Relaxed structures: PbSn0.5Ti0.5O3/KNbO3 on PbSn0.5Ti0.5O3(001)

Each layer is strained to the substrate's lattice, and an alloy is one ordered cell. In a superlattice, the layers' middles were held while the interfaces relaxed.

Bulk PbSn0.5Ti0.5O3, strained in its (001) plane, started from a⁻a⁻c⁻ tilts (PbSn0.5Ti0.5O3), relaxed in r2SCAN:
{"group": "P-1", "cell": {"a": 5.642, "b": 5.643, "c": 5.659, "alpha": 90.23, "beta": 119.86, "gamma": 119.77}, "sites": [["O", "2i", 0.0016, 0.774, 0.285], ["O", "2i", 0.0497, 0.7437, 0.7936], ["O", "2i", 0.489, 0.7158, 0.7158], ["Pb", "2i", 0.4917, 0.2496, 0.7413], ["Sn", "1a", 0, 0, 0], ["Ti", "1g", 0, 0.5, 0.5]]}

Bulk KNbO3, strained in its (001) plane, started from a⁻a⁻c⁻ tilts (KNbO3), relaxed in r2SCAN:
{"group": "I4/mcm", "cell": {"a": 5.662, "c": 7.986}, "sites": [["K", "4b", 0, 0.5, 0.25], ["Nb", "4c", 0, 0, 0], ["O", "4a", 0, 0, 0.25], ["O", "8h", 0.2499, 0.2501, 0.5]]}

A superlattice of the two layers (11 K, 11 Nb, 72 O, 13 Pb, 6 Sn and 7 Ti atoms), relaxed in r2SCAN:
120
Lattice="5.662 0 0 0 5.662 0 -0.0918 0 47.9001" pbc="T T T"
O 4.238 1.35 0.039
O 4.246 4.184 0.006
Nb 0.007 0.123 0.062
Ti 2.853 2.984 0.059
K 0.008 2.836 1.99
O 2.811 2.852 2.002
O 0.033 5.647 2
K 2.837 5.655 2
O 1.418 1.449 3.997
O 4.251 1.45 3.98
Nb 2.833 2.706 3.965
O 1.415 4.285 4.013
O 4.256 4.287 3.995
Nb 0.006 5.538 4.026
O -0.002 0.018 5.993
K 0.001 2.801 6.002
O 2.837 2.841 5.995
K 2.834 5.636 6.003
Nb 0 0 7.987
O 1.416 1.416 7.987
O 4.247 1.415 7.987
Nb 2.831 2.831 7.987
O 1.415 4.247 7.987
O 4.246 4.246 7.987
O 0 0 9.984
K 2.831 0 9.984
K 0 2.831 9.984
O 2.831 2.831 9.984
Nb 0 0 11.98
O 1.416 1.416 11.98
O 4.247 1.415 11.98
Nb 2.831 2.831 11.98
O 1.415 4.247 11.98
O 4.246 4.246 11.98
O 0 0 13.977
K 2.831 0 13.977
K 0 2.831 13.977
O 2.831 2.831 13.977
Nb 0.126 0 15.96
O 1.378 1.411 15.967
O 4.211 1.418 15.974
Nb 2.957 2.831 15.978
O 4.212 4.244 15.972
O 1.377 4.252 15.964
O -0.02 0 17.963
K 0.053 2.833 17.956
O 2.786 2.837 17.954
K 2.884 5.654 17.952
O 4.211 1.424 19.914
O 4.195 4.258 19.93
Nb 0.115 5.654 19.936
O 1.381 1.425 19.964
Nb 2.947 2.797 19.964
O 1.384 4.262 19.978
O 5.528 0.02 21.893
O 2.872 2.898 21.934
K 0.031 2.82 21.99
Pb 2.909 5.434 22.111
O 1.49 1.443 23.884
O 1.497 4.286 23.868
Sn 0.006 5.655 23.945
Ti 2.8 2.747 23.958
O 4.128 4.346 23.986
O 4.265 1.534 24.065
O 2.695 2.953 25.908
Pb 2.767 5.442 25.88
O 0.188 0.114 25.994
Pb 5.59 2.611 25.994
O 4.32 1.458 27.777
O 4.269 4.311 27.807
Sn 2.82 2.814 27.96
Ti -0.05 5.612 27.959
O 1.338 1.457 28.131
O 1.417 4.349 28.104
O 5.406 0.087 29.897
Pb 0.002 2.688 29.913
Pb 2.731 5.576 29.948
O 3.06 2.888 29.998
O 1.359 1.501 31.718
O 1.47 4.273 31.718
Sn -0.035 0 31.939
Ti 2.796 2.831 31.939
O 4.121 1.389 32.16
O 4.233 4.161 32.16
O 2.511 2.838 33.885
Pb 5.578 2.809 33.938
Pb 2.83 5.64 33.931
O 0.235 0.007 33.984
O 4.176 1.33 35.709
O 4.287 4.22 35.708
Ti -0.049 0 35.93
Sn 2.782 2.831 35.93
O 1.276 1.442 36.151
O 1.388 4.332 36.15
Pb 2.733 0.022 37.928
Pb -0.015 2.853 37.921
O 5.328 5.655 37.875
O 3.052 2.824 37.974
O 1.327 1.486 39.704
O 1.436 4.254 39.745
Sn -0.068 0.017 39.913
Ti 2.785 2.856 39.911
O 4.043 1.33 40.102
O 4.228 4.117 40.101
Pb 2.817 0.178 41.91
O 2.549 2.725 41.884
Pb -0.07 3.033 41.976
O 0.097 5.556 41.967
O 4.105 1.259 43.815
O 4.284 4.153 43.825
Ti -0.043 0.059 43.922
Sn 2.748 2.856 43.934
O 1.27 1.375 44.032
O 1.286 4.249 44.069
Pb -0.069 3.1 45.918
O 5.448 5.575 45.92
Pb 2.803 0.227 45.966
O 2.853 2.671 45.978
O 1.331 4.18 47.816
O 1.337 1.351 47.855
